Fr2KAlCl6 (Fm-3m)

The starting structure is a guess, made by putting other elements into another crystal's structure, with its cell estimated from like compounds, by learned potentials and a fit to DFT's volumes.

The geometry is from HSE06 (VASP, 450 eV cutoff) under symmetry constraints. Values from r2SCAN (VASP) and the machine-learned potential PET-MAD-S 1.6 follow a separate relaxation.

Computing times, on virtual CPUs of a shared Intel Xeon server
Method | k-points | One run
HSE06 (VASP) | 2×2×2 | 6 min on 1 CPU
r2SCAN (VASP) | 4×4×4 | 3 min on 1 CPU
SCAN (VASP) | 4×4×4 | 4 min on 1 CPU
TPSSh (VASP) | 3×3×3 | 73 s on 12 CPUs
HSE06+BSE (VASP) | 4×4×4 | 15 min on 16 CPUs
PET-MAD-S 1.6 | n/a | under 1 s on 1 CPU
One run is the wall time to compute the 10-atom cell from scratch, at fixed geometry with those k-points, plus any analysis of its bands, orbitals and charges, which differs between methods. Semilocal runs correct the energies, forces and stresses of HSE06 (VASP) for a coarse k-mesh, and a single run's time leaves them out. The time of a method with +BSE in its name includes its semilocal bands and screening, but not the run whose gap it borrows.

Optical values are for the mean permittivity over polarisations, from direct transitions, broadened by 0.1 eV or more, and lack excitons, local fields and phonons. They have a k-mesh of their own (6×6×6), which can leave them a few per cent off. For HSE06 they come from its own bands, often on a coarser mesh. The onset of absorption is not the band gap. In tests on known crystals, it was typically 23% too low in PBEsol and 8% too low in r2SCAN, but 9% too high with the hybrid HSE06. In tests on transparent crystals, the index at 589 nm was typically 11% too high in PBEsol and 6% too high in r2SCAN, and 3 or 4% off with the hybrid HSE06. The HSE06 k-mesh is coarse, which can put its gap about 0.05 eV off.

The crystal is cubic (Fm-3m). Its primitive cell in JSON:
{"lattice_angstrom": [[0.0, 5.3907, 5.3907], [5.3907, 0.0, 5.3907], [5.3907, 5.3907, 0.0]], "species": ["Al", "Cl", "Cl", "Cl", "Cl", "Cl", "Cl", "K", "Fr", "Fr"], "fractional": [[0.5, 0.5, 0.5], [0.7168, 0.2832, 0.2832], [0.2832, 0.7168, 0.7168], [0.2832, 0.7168, 0.2832], [0.7168, 0.2832, 0.7168], [0.2832, 0.2832, 0.7168], [0.7168, 0.7168, 0.2832], [0.0, 0.0, 0.0], [0.25, 0.25, 0.25], [0.75, 0.75, 0.75]]}

At 0 K, PBEsol in the program VASP finds no imaginary vibration at the zone centre.

Property | HSE06 | r2SCAN | PET-MAD-S 1.6
Band gap (eV) | 5.90 | 5.36 | n/a
Formation energy (eV/atom) | −1.932 | −2.108 | −2.139
Volume per atom (Å³) | 31.33 | 30.59 | 30.49
Onset of strong absorption (10 per μm), in eV | 7.30 | 6.72 | n/a
Reflectance at 589 nm (%) | 6.3 | 7.1 | n/a

In HSE06 the gap is direct; the valence edge is mainly Cl p; the conduction edge is mainly Al s and Cl s. Excitons were added by the Bethe-Salpeter equation (HSE06+BSE, in VASP), on PBEsol bands moved rigidly to the gap of HSE06. In tests, such excitons' binding energies lay up to 35% above those of published calculations. The ions are held still. In a polar crystal their screening weakens the real binding, at times severalfold if it is well under 1 eV. The equation's k-mesh and limited bands can put its refractive index 5% off, or 10% near the absorption edge. HSE06's gap is often 1 to 3 eV too narrow in a wide-gap crystal, and about 1 eV in a thin film, which puts the excitons too low by as much, and an index up to 15% too high. In HSE06+BSE, the lowest direct exciton's binding energy is 0.99 eV and the mean refractive index at 589 nm is 1.79. The binding energy counts from the smallest direct gap, and that exciton is dark or weak.